Relaxed structures from a DFT study of these cases:
- a top Hf atom (originally bonded to 6 O) carrying 2 HCOO (the surface has 2 H on its O atoms) on bare monoclinic HfO2(-111)
- a top Hf atom (originally bonded to 6 O) carrying 3 HCOO (the surface has 3 H on its O atoms) on bare monoclinic HfO2(-111)
- the reaction Hf(HCOO)2* + HCOOH(g) → Hf(HCOO)3* + H* (on O) at a top Hf atom (originally bonded to 6 O) on bare monoclinic HfO2(-111)

They can include metastable forms and reference structures, such as a clean host or a free molecule. Learned potentials proposed many of the starting structures, and made any amorphous part.

A slab (C3H6Hf36O78), relaxed in r2SCAN+rVV10 with the first 36 atoms held:
123
Lattice="11.8704 0 0 -4.9449 11.0328 0 0 0 27.5" pbc="T T F"
O 7.925 3.174 6
O 2.319 6.852 6
O -3.286 10.529 6
O 10.59 0.415 6.448
O 4.985 4.093 6.448
O -0.62 7.771 6.448
O 4.385 0.5 6.553
O -1.22 4.177 6.553
O 5.045 7.855 6.553
O 8.164 0.628 6.949
Hf 9.442 2.306 6.904
O 2.559 4.306 6.949
Hf 3.837 5.984 6.904
O -3.046 7.983 6.949
Hf -1.768 9.662 6.904
O 1.771 1.988 7.136
O 8.036 5.665 7.136
O 2.431 9.343 7.136
Hf 3.791 2.556 7.16
Hf -1.815 6.234 7.16
Hf 4.451 9.911 7.16
Hf 6.25 0.095 7.445
Hf 0.579 0.316 7.425
Hf 0.645 3.773 7.445
Hf 6.844 3.994 7.425
Hf 6.91 7.45 7.445
Hf 1.239 7.671 7.425
O 5.826 2.099 7.943
O 0.221 5.776 7.943
O 6.486 9.454 7.943
O -0.571 2.208 8.154
O 5.695 5.886 8.154
O 0.089 9.564 8.154
O 8.513 3.061 8.492
O 2.908 6.738 8.492
O -2.697 10.416 8.492
O 3.74 2.892 9.117
O -1.881 6.558 9.135
O 4.388 10.24 9.138
O 6.642 0.158 9.5
O 1.02 3.865 9.509
O 7.305 7.533 9.502
O 6.497 3.949 9.74
O 0.895 7.63 9.718
O 0.225 0.271 9.754
Hf 5.511 2.017 10.034
Hf 6.151 9.386 10.026
Hf -0.144 5.712 10.06
O 4.225 0.429 10.216
O 4.881 7.787 10.202
O -1.392 4.1 10.251
Hf 5.99 5.93 10.268
Hf 0.366 9.594 10.27
Hf -0.297 2.276 10.363
Hf 8.532 3.493 10.515
Hf 2.936 7.204 10.462
O -1.579 9.042 10.536
Hf -2.68 10.887 10.462
O 9.642 1.661 10.557
O 4.049 5.364 10.559
Hf 2.776 3.777 10.701
Hf 8.368 0.103 10.768
Hf -2.8 7.436 10.774
O 1.781 1.846 11.025
O 8.033 5.507 11.062
O 2.423 9.177 11.064
O 7.222 1.901 11.278
O 1.631 5.622 11.262
O -3.984 9.273 11.291
O 4.507 2.896 11.588
O -1.074 6.611 11.643
O 5.176 10.228 11.644
O 6.017 6.401 12.302
O 0.371 9.976 12.312
O -0.254 2.656 12.4
O 8.764 3.559 12.623
O 3.242 7.254 12.594
O -2.385 10.938 12.571
O 2.466 3.687 12.786
O -3.18 7.348 12.874
O 3.039 11.001 12.855
Hf 1.435 1.74 13.204
Hf 7.759 5.352 13.201
Hf 2.133 9.07 13.218
Hf 1.948 5.649 13.321
Hf -3.609 9.34 13.344
Hf 7.637 1.999 13.475
Hf 4.457 3.199 13.546
O 6.401 3.829 13.575
O 0.919 7.481 13.631
Hf 5.156 10.565 13.597
O 0.268 0.09 13.708
O 5.63 1.437 13.663
O 0.076 5.1 13.734
Hf -1.128 6.89 13.754
Hf 4.988 7.153 13.807
Hf -0.627 10.862 13.793
O 9.684 1.497 13.872
O 6.371 8.75 13.868
O -2.365 5.334 14.2
O 3.863 5.327 14.235
O -1.746 9.054 14.223
O 3.261 1.648 14.281
Hf -1.244 3.431 14.302
O 3.911 8.999 14.307
O 0.687 2.754 14.79
O 1.024 9.996 14.843
O 6.587 6.223 14.875
O 8.359 3.235 15.332
H 1.54 10.605 15.393
H 6.402 5.511 15.494
O 7.514 1.247 15.642
H 0.808 2.454 15.775
O -0.785 6.758 15.863
C 8.039 2.284 16.118
O 10.465 2.007 16.222
O -0.895 4.532 16.242
C -0.783 5.722 16.592
C -0.578 1.706 17.132
O 0.649 1.917 17.124
H 8.159 2.405 17.197
H -0.658 5.908 17.671
H 10.865 1.187 18.012

A slab (C3H6Hf36O78), relaxed in r2SCAN+rVV10 with the first 36 atoms held:
123
Lattice="11.8704 0 0 -4.9449 11.0328 0 0 0 27.5" pbc="T T F"
O 7.925 3.174 6
O 2.319 6.852 6
O -3.286 10.529 6
O 10.59 0.415 6.448
O 4.985 4.093 6.448
O -0.62 7.771 6.448
O 4.385 0.5 6.553
O -1.22 4.177 6.553
O 5.045 7.855 6.553
O 8.164 0.628 6.949
Hf 9.442 2.306 6.904
O 2.559 4.306 6.949
Hf 3.837 5.984 6.904
O -3.046 7.983 6.949
Hf -1.768 9.662 6.904
O 1.771 1.988 7.136
O 8.036 5.665 7.136
O 2.431 9.343 7.136
Hf 3.791 2.556 7.16
Hf -1.815 6.234 7.16
Hf 4.451 9.911 7.16
Hf 6.25 0.095 7.445
Hf 0.579 0.316 7.425
Hf 0.645 3.773 7.445
Hf 6.844 3.994 7.425
Hf 6.91 7.45 7.445
Hf 1.239 7.671 7.425
O 5.826 2.099 7.943
O 0.221 5.776 7.943
O 6.486 9.454 7.943
O -0.571 2.208 8.154
O 5.695 5.886 8.154
O 0.089 9.564 8.154
O 8.513 3.061 8.492
O 2.908 6.738 8.492
O -2.697 10.416 8.492
O 3.745 2.922 9.118
O -1.876 6.574 9.124
O 4.393 10.252 9.138
O 6.648 0.167 9.5
O 1.022 3.854 9.5
O 7.301 7.532 9.5
O 0.23 0.272 9.739
O 6.5 3.948 9.737
O 0.893 7.634 9.722
Hf 5.503 2.026 10.037
Hf 6.138 9.383 10.031
Hf -0.127 5.707 10.063
O 4.218 0.432 10.161
O -1.394 4.098 10.236
O 4.872 7.785 10.2
Hf -0.284 2.264 10.311
Hf 5.99 5.931 10.27
Hf 0.373 9.602 10.265
Hf 8.531 3.486 10.507
Hf 2.921 7.184 10.479
Hf -2.671 10.897 10.454
O 9.646 1.666 10.558
O 4.068 5.359 10.588
O -1.564 9.047 10.569
Hf 2.763 3.794 10.727
Hf -2.806 7.446 10.745
Hf 8.37 0.114 10.765
O 1.794 1.85 11.017
O 8.045 5.494 11.057
O 2.44 9.179 11.058
O 1.637 5.614 11.25
O 7.226 1.913 11.291
O -3.985 9.286 11.278
O 4.47 2.85 11.603
O -1.123 6.574 11.617
O 5.185 10.243 11.656
O -0.231 2.65 12.329
O 6.073 6.491 12.287
O 0.425 10.133 12.274
O 3.259 7.238 12.628
O -2.368 10.953 12.565
O 8.849 3.55 12.671
O 2.448 3.717 12.83
O -3.17 7.372 12.85
O 8.026 0.003 12.854
Hf 1.472 1.741 13.195
Hf 7.774 5.385 13.187
Hf 2.144 9.085 13.188
O 0.849 7.542 13.302
Hf -3.609 9.355 13.325
O 6.44 3.845 13.355
Hf 1.979 5.692 13.445
Hf 7.634 1.982 13.525
Hf 4.485 3.245 13.546
O 0.052 5.119 13.642
Hf 5.158 10.593 13.62
O 0.273 0.108 13.654
Hf -1.123 6.934 13.677
O 5.668 1.469 13.822
Hf 5.022 7.163 13.805
Hf -0.608 10.881 13.787
O 6.389 8.787 13.914
Hf -1.24 3.524 13.982
O 9.691 1.538 14.069
O 4.026 5.274 14.15
O -2.364 5.382 14.246
O -1.732 9.065 14.195
O 3.27 1.659 14.269
O 3.924 9.011 14.279
O 0.574 2.67 14.762
O 0.997 9.906 14.82
O 6.634 6.215 14.851
H 1.555 10.497 15.363
O 7.573 2.945 15.547
H 6.498 5.532 15.516
O 1.791 6.239 15.523
O 7.644 0.762 15.666
H 0.469 2.371 15.713
O -0.347 6.937 15.717
O -1.558 3.561 16.075
C 7.602 1.881 16.229
C 0.784 6.664 16.169
C -1.112 2.957 17.112
O -0.142 2.196 17.168
H 0.936 6.805 17.248
H 7.584 1.951 17.326
H 10.194 3.172 18.038

A slab (C3H6Hf36O78), relaxed in r2SCAN+rVV10 with the first 36 atoms held:
123
Lattice="11.8704 0 0 -4.9449 11.0328 0 0 0 27.5" pbc="T T F"
O 7.925 3.174 6
O 2.319 6.852 6
O -3.286 10.529 6
O 10.59 0.415 6.448
O 4.985 4.093 6.448
O -0.62 7.771 6.448
O 4.385 0.5 6.553
O -1.22 4.177 6.553
O 5.045 7.855 6.553
O 8.164 0.628 6.949
Hf 9.442 2.306 6.904
O 2.559 4.306 6.949
Hf 3.837 5.984 6.904
O -3.046 7.983 6.949
Hf -1.768 9.662 6.904
O 1.771 1.988 7.136
O 8.036 5.665 7.136
O 2.431 9.343 7.136
Hf 3.791 2.556 7.16
Hf -1.815 6.234 7.16
Hf 4.451 9.911 7.16
Hf 6.25 0.095 7.445
Hf 0.579 0.316 7.425
Hf 0.645 3.773 7.445
Hf 6.844 3.994 7.425
Hf 6.91 7.45 7.445
Hf 1.239 7.671 7.425
O 5.826 2.099 7.943
O 0.221 5.776 7.943
O 6.486 9.454 7.943
O -0.571 2.208 8.154
O 5.695 5.886 8.154
O 0.089 9.564 8.154
O 8.513 3.061 8.492
O 2.908 6.738 8.492
O -2.697 10.416 8.492
O 3.742 2.894 9.116
O -1.882 6.559 9.135
O 4.389 10.239 9.138
O 6.643 0.159 9.501
O 1.02 3.866 9.508
O 7.305 7.533 9.503
O 6.497 3.949 9.741
O 0.894 7.631 9.718
O 0.225 0.271 9.754
Hf 5.511 2.018 10.035
Hf 6.152 9.385 10.025
Hf -0.145 5.712 10.058
O 4.224 0.429 10.209
O -1.392 4.101 10.245
O 4.882 7.785 10.202
Hf 5.989 5.929 10.271
Hf 0.365 9.595 10.27
Hf -0.297 2.277 10.362
Hf 8.534 3.493 10.516
Hf 2.937 7.206 10.462
O -1.58 9.043 10.539
Hf -2.679 10.889 10.461
O 9.644 1.659 10.557
O 4.049 5.364 10.562
Hf 2.775 3.777 10.7
Hf 8.369 0.102 10.769
Hf -2.801 7.437 10.773
O 1.78 1.847 11.021
O 8.03 5.506 11.064
O 2.422 9.179 11.062
O 7.226 1.903 11.277
O 1.63 5.624 11.259
O -3.986 9.275 11.289
O 4.496 2.885 11.589
O -1.076 6.61 11.642
O 5.177 10.218 11.649
O 6.011 6.403 12.312
O 0.371 9.983 12.312
O -0.252 2.662 12.395
O 8.795 3.559 12.626
O 3.239 7.259 12.59
O -2.379 10.944 12.568
O 2.463 3.691 12.785
O -3.179 7.356 12.872
O 3.04 11.001 12.855
Hf 1.438 1.747 13.2
Hf 7.757 5.343 13.203
Hf 2.134 9.072 13.215
Hf 1.945 5.654 13.314
Hf -3.605 9.348 13.339
Hf 7.64 2.001 13.469
Hf 4.459 3.211 13.546
O 6.403 3.827 13.499
O 0.917 7.486 13.628
Hf 5.161 10.566 13.601
O 0.269 0.097 13.69
O 5.633 1.445 13.675
O 0.067 5.106 13.728
Hf -1.129 6.895 13.748
Hf 4.988 7.148 13.82
Hf -0.624 10.872 13.794
O 9.689 1.492 13.873
O 6.387 8.76 13.932
O 3.861 5.333 14.217
O -2.377 5.354 14.216
O -1.753 9.063 14.23
O 3.261 1.655 14.279
Hf -1.253 3.436 14.294
O 3.917 8.99 14.302
O 0.678 2.753 14.786
O 1.026 9.999 14.842
O 6.593 6.188 14.87
O 8.359 3.24 15.3
H 1.54 10.612 15.391
H 7.094 6.66 15.54
O 7.51 1.26 15.643
H 0.798 2.452 15.768
O -0.786 6.771 15.862
C 8.03 2.306 16.104
O 10.451 2.028 16.225
O -0.883 4.543 16.237
C -0.766 5.731 16.588
C -0.593 1.718 17.133
O 0.637 1.909 17.121
H 8.14 2.452 17.181
H -0.622 5.914 17.665
H 10.843 1.21 18.017

A slab (C3H6Hf36O78), relaxed in r2SCAN+rVV10 with the first 36 atoms held:
123
Lattice="11.8704 0 0 -4.9449 11.0328 0 0 0 27.5" pbc="T T F"
O 7.925 3.174 6
O 2.319 6.852 6
O -3.286 10.529 6
O 10.59 0.415 6.448
O 4.985 4.093 6.448
O -0.62 7.771 6.448
O 4.385 0.5 6.553
O -1.22 4.177 6.553
O 5.045 7.855 6.553
O 8.164 0.628 6.949
Hf 9.442 2.306 6.904
O 2.559 4.306 6.949
Hf 3.837 5.984 6.904
O -3.046 7.983 6.949
Hf -1.768 9.662 6.904
O 1.771 1.988 7.136
O 8.036 5.665 7.136
O 2.431 9.343 7.136
Hf 3.791 2.556 7.16
Hf -1.815 6.234 7.16
Hf 4.451 9.911 7.16
Hf 6.25 0.095 7.445
Hf 0.579 0.316 7.425
Hf 0.645 3.773 7.445
Hf 6.844 3.994 7.425
Hf 6.91 7.45 7.445
Hf 1.239 7.671 7.425
O 5.826 2.099 7.943
O 0.221 5.776 7.943
O 6.486 9.454 7.943
O -0.571 2.208 8.154
O 5.695 5.886 8.154
O 0.089 9.564 8.154
O 8.513 3.061 8.492
O 2.908 6.738 8.492
O -2.697 10.416 8.492
O 3.741 2.883 9.118
O -1.881 6.558 9.138
O 4.386 10.257 9.144
O 6.649 0.163 9.508
O 1.021 3.86 9.503
O 7.309 7.528 9.511
O 0.229 0.277 9.741
O 6.486 3.946 9.718
O 0.9 7.632 9.725
Hf 5.518 2.002 10.038
Hf -0.142 5.709 10.056
Hf 6.126 9.404 10.063
O 4.222 0.428 10.207
O -1.401 4.104 10.229
O 4.877 7.787 10.185
Hf -0.297 2.272 10.332
Hf 5.999 5.936 10.278
Hf 0.375 9.595 10.27
O 9.643 1.681 10.544
Hf 8.487 3.525 10.456
Hf 2.943 7.206 10.472
O -1.574 9.035 10.548
Hf -2.679 10.877 10.452
O 4.053 5.36 10.566
Hf 2.781 3.781 10.693
Hf 8.405 0.1 10.807
Hf -2.813 7.422 10.78
O 1.76 1.846 11.028
O 8.024 5.485 11.091
O 2.439 9.184 11.074
O 7.24 1.921 11.293
O 1.625 5.606 11.261
O -3.977 9.286 11.285
O 4.503 2.883 11.59
O -1.058 6.604 11.651
O 5.177 10.25 11.679
O 6.014 6.452 12.282
O 0.403 10.014 12.3
O -0.294 2.672 12.412
H 9.881 2.986 12.364
O 9.006 3.434 12.56
O 3.22 7.239 12.591
O -2.362 10.966 12.562
O 2.454 3.673 12.775
O -3.16 7.383 12.872
O 3.051 11.011 12.924
Hf 1.452 1.75 13.17
Hf 2.167 9.052 13.222
Hf 1.977 5.643 13.315
Hf -3.613 9.374 13.335
O 6.515 3.782 13.425
Hf 7.643 5.506 13.383
Hf 7.646 1.973 13.519
Hf 4.485 3.217 13.538
O 0.3 0.139 13.673
O 5.649 1.431 13.693
Hf -1.118 6.901 13.725
O 0.929 7.47 13.667
O 0.097 5.087 13.814
Hf 5.16 10.592 13.788
Hf -0.615 10.871 13.77
Hf 5.054 7.163 13.87
O 6.387 8.804 13.852
O 9.677 1.559 13.976
O 3.871 5.262 14.188
O -2.341 5.359 14.176
O -1.74 9.074 14.23
O 3.263 1.679 14.271
O 3.897 8.952 14.322
Hf -1.239 3.518 14.471
O 6.553 6.254 14.801
O 0.706 2.75 14.868
O 0.956 9.926 14.857
O 8.518 3.419 15.35
H 0.697 9.222 15.464
O 7.395 1.586 15.738
H 0.784 2.358 15.743
O -0.773 6.812 15.885
O 5.459 10.823 15.913
C 8.021 2.574 16.165
O -0.889 4.598 16.339
O 10.638 1.995 16.413
C -0.769 5.808 16.646
C 10.522 0.781 16.689
H 8.133 2.747 17.241
H -0.637 6.017 17.718
H 10.525 0.525 17.764

A slab (C3H6Hf36O78), relaxed in r2SCAN+rVV10 with the first 36 atoms held:
123
Lattice="11.8704 0 0 -4.9449 11.0328 0 0 0 27.5" pbc="T T F"
O 7.925 3.174 6
O 2.319 6.852 6
O -3.286 10.529 6
O 10.59 0.415 6.448
O 4.985 4.093 6.448
O -0.62 7.771 6.448
O 4.385 0.5 6.553
O -1.22 4.177 6.553
O 5.045 7.855 6.553
O 8.164 0.628 6.949
Hf 9.442 2.306 6.904
O 2.559 4.306 6.949
Hf 3.837 5.984 6.904
O -3.046 7.983 6.949
Hf -1.768 9.662 6.904
O 1.771 1.988 7.136
O 8.036 5.665 7.136
O 2.431 9.343 7.136
Hf 3.791 2.556 7.16
Hf -1.815 6.234 7.16
Hf 4.451 9.911 7.16
Hf 6.25 0.095 7.445
Hf 0.579 0.316 7.425
Hf 0.645 3.773 7.445
Hf 6.844 3.994 7.425
Hf 6.91 7.45 7.445
Hf 1.239 7.671 7.425
O 5.826 2.099 7.943
O 0.221 5.776 7.943
O 6.486 9.454 7.943
O -0.571 2.208 8.154
O 5.695 5.886 8.154
O 0.089 9.564 8.154
O 8.513 3.061 8.492
O 2.908 6.738 8.492
O -2.697 10.416 8.492
O 3.728 2.908 9.118
O -1.877 6.548 9.136
O 4.394 10.256 9.137
O 6.641 0.151 9.502
O 1.026 3.856 9.514
O 7.301 7.536 9.498
O 0.23 0.275 9.736
O 6.496 3.951 9.731
O 0.899 7.627 9.729
Hf 6.141 9.385 10.028
Hf 5.476 2.04 10.074
Hf -0.123 5.703 10.07
O 4.223 0.414 10.204
O 4.863 7.798 10.178
Hf -0.287 2.269 10.316
O -1.39 4.102 10.274
Hf 5.985 5.933 10.254
Hf 0.374 9.601 10.267
Hf -2.673 10.873 10.445
O 9.651 1.662 10.548
Hf 8.521 3.481 10.492
Hf 2.924 7.199 10.474
O -1.58 9.041 10.523
O 4.06 5.379 10.584
Hf 8.366 0.106 10.761
Hf 2.819 3.774 10.762
Hf -2.805 7.445 10.756
O 1.778 1.831 11.035
O 8.034 5.495 11.052
O 2.425 9.194 11.071
O 7.236 1.898 11.269
O 1.638 5.605 11.296
O -3.99 9.287 11.282
O 4.46 2.853 11.607
O -1.074 6.646 11.635
O 5.189 10.241 11.661
O 6.058 6.534 12.252
O 0.373 9.964 12.323
O -0.242 2.617 12.377
O 8.838 3.515 12.62
O 3.188 7.293 12.6
O -2.368 10.928 12.553
O -3.184 7.382 12.848
O 8.025 0.003 12.87
O 2.452 3.659 12.872
Hf 1.508 1.702 13.139
Hf 7.674 5.375 13.159
Hf 2.121 9.071 13.229
O 6.412 3.811 13.26
Hf -3.61 9.348 13.339
Hf 1.944 5.641 13.413
Hf 7.591 1.985 13.485
O -0.023 5.077 13.55
Hf 5.168 10.6 13.618
O 0.286 0.131 13.687
O 5.633 1.429 13.687
Hf -1.153 6.908 13.713
O 0.905 7.465 13.721
Hf 4.476 3.255 13.783
Hf 4.979 7.195 13.768
Hf -0.618 10.872 13.809
Hf -1.353 3.546 13.914
O 6.393 8.803 13.942
O 9.729 1.533 14.099
O 3.936 5.419 14.089
O 9.434 5.363 14.113
O -1.751 9.046 14.238
O 3.207 1.581 14.312
O 3.916 9.033 14.297
O 6.495 6.125 14.827
O 0.645 2.717 14.897
O 1.016 9.994 14.859
O 8.062 3.24 15.331
H 6.17 5.332 15.297
H 1.527 10.623 15.396
O 1.815 4.56 15.452
O 7.475 1.16 15.652
C 1.278 3.48 15.724
O 5.051 3.479 15.709
O -0.873 6.487 15.851
O -1.151 4.244 16.041
C 7.752 2.294 16.115
H 4.448 3.931 16.305
C -1.042 5.418 16.49
H 1.342 3.111 16.756
H 7.736 2.473 17.196
H -1.081 5.515 17.586

A slab (C3H6Hf36O78), relaxed in r2SCAN+rVV10 with the first 36 atoms held:
123
Lattice="11.8704 0 0 -4.9449 11.0328 0 0 0 27.5" pbc="T T F"
O 7.925 3.174 6
O 2.319 6.852 6
O -3.286 10.529 6
O 10.59 0.415 6.448
O 4.985 4.093 6.448
O -0.62 7.771 6.448
O 4.385 0.5 6.553
O -1.22 4.177 6.553
O 5.045 7.855 6.553
O 8.164 0.628 6.949
Hf 9.442 2.306 6.904
O 2.559 4.306 6.949
Hf 3.837 5.984 6.904
O -3.046 7.983 6.949
Hf -1.768 9.662 6.904
O 1.771 1.988 7.136
O 8.036 5.665 7.136
O 2.431 9.343 7.136
Hf 3.791 2.556 7.16
Hf -1.815 6.234 7.16
Hf 4.451 9.911 7.16
Hf 6.25 0.095 7.445
Hf 0.579 0.316 7.425
Hf 0.645 3.773 7.445
Hf 6.844 3.994 7.425
Hf 6.91 7.45 7.445
Hf 1.239 7.671 7.425
O 5.826 2.099 7.943
O 0.221 5.776 7.943
O 6.486 9.454 7.943
O -0.571 2.208 8.154
O 5.695 5.886 8.154
O 0.089 9.564 8.154
O 8.513 3.061 8.492
O 2.908 6.738 8.492
O -2.697 10.416 8.492
O 3.732 2.916 9.118
O -1.876 6.556 9.14
O 4.398 10.267 9.128
O 6.637 0.161 9.497
O 1.028 3.86 9.513
O 7.313 7.531 9.503
O 0.232 0.276 9.745
O 6.497 3.955 9.733
O 0.895 7.631 9.725
Hf 6.152 9.386 10.028
Hf 5.481 2.041 10.071
Hf -0.133 5.706 10.06
O 4.874 7.795 10.147
O 4.216 0.419 10.195
O -1.395 4.104 10.246
Hf -0.279 2.279 10.324
Hf 5.986 5.936 10.266
Hf 0.37 9.606 10.265
Hf 8.524 3.488 10.499
Hf 2.937 7.223 10.45
O -1.576 9.035 10.539
Hf -2.674 10.872 10.456
O 9.666 1.666 10.575
O 4.058 5.384 10.594
Hf 8.368 0.112 10.744
Hf 2.824 3.767 10.757
Hf -2.802 7.438 10.774
O 1.782 1.837 11.039
O 2.419 9.209 11.048
O 8.027 5.498 11.071
O 7.24 1.906 11.26
O 1.644 5.617 11.262
O -3.985 9.273 11.285
O 4.46 2.855 11.606
O 5.144 10.193 11.637
O -1.069 6.605 11.665
O 6.032 6.522 12.28
O 0.382 9.993 12.313
O -0.2 2.733 12.37
O 8.847 3.518 12.625
O 3.227 7.326 12.556
O -2.351 10.928 12.568
O 8.028 0.016 12.857
O 2.471 3.691 12.9
O -3.194 7.384 12.864
Hf 1.512 1.705 13.156
Hf 7.683 5.375 13.182
Hf 2.134 9.1 13.207
O 6.411 3.815 13.266
Hf 1.962 5.709 13.303
O 0.229 0.122 13.41
Hf -3.619 9.349 13.35
Hf 7.606 1.999 13.479
Hf 5.159 10.601 13.588
O 5.639 1.429 13.659
O 0.102 5.086 13.747
O 0.909 7.508 13.656
Hf 4.482 3.229 13.777
Hf -1.136 6.937 13.752
Hf 4.965 7.204 13.809
Hf -0.611 10.873 13.811
Hf -1.311 3.549 13.947
O 6.392 8.818 13.985
O 9.731 1.528 14.092
O -2.392 5.366 14.09
O 3.787 5.513 14.238
O -1.728 9.028 14.224
O 3.235 1.602 14.295
O 3.907 9.034 14.298
O 6.472 6.1 14.839
O 0.454 2.45 14.901
O 1.035 10.001 14.85
O 8.115 3.273 15.315
H 6.133 5.319 15.322
H 1.543 10.624 15.396
O 7.463 1.214 15.648
O 5.121 3.517 15.672
O -0.875 6.519 15.875
C 0.422 1.696 15.991
O 1.016 0.647 16.107
C 7.77 2.343 16.104
O -1.125 4.268 16.064
H 4.522 3.564 16.419
C -0.99 5.434 16.511
H -0.207 2.122 16.787
H 7.752 2.53 17.184
H -0.953 5.527 17.608
